Relaxed crystal structures

CoB2O4 (I-4), relaxed in r2SCAN+U:
{"group": "I-4", "cell": {"a": 4.228, "c": 6.562}, "sites": [["B", "2a", 0, 0, 0], ["B", "2c", 0, 0.5, 0.25], ["Co", "2b", 0, 0, 0.5], ["O", "8g", 0.1486, 0.2504, 0.1262]]}

Be3CoO4 (I-42m), relaxed in r2SCAN+U:
{"group": "I-42m", "cell": {"a": 4.037, "c": 7.837}, "sites": [["Co", "2a", 0, 0, 0], ["Be", "2b", 0, 0, 0.5], ["Be", "4d", 0, 0.5, 0.25], ["O", "8i", 0.2803, 0.2803, 0.1375]]}

CoB2O4 (Pc), relaxed in r2SCAN+U:
{"group": "Pn", "cell": {"a": 4.408, "b": 4.513, "c": 5.951, "beta": 90.23}, "sites": [["Co", "2a", 0.475, 0.1931, 0.125], ["B", "2a", -0.012, 0.7982, 0.129], ["B", "2a", -0.0139, 0.3075, 0.3797], ["O", "2a", 0.3162, 0.7825, 0.0802], ["O", "2a", 0.3139, 0.2796, 0.4279], ["O", "2a", 0.915, 0.1183, 0.1829], ["O", "2a", 0.9093, 0.6166, 0.3268]]}
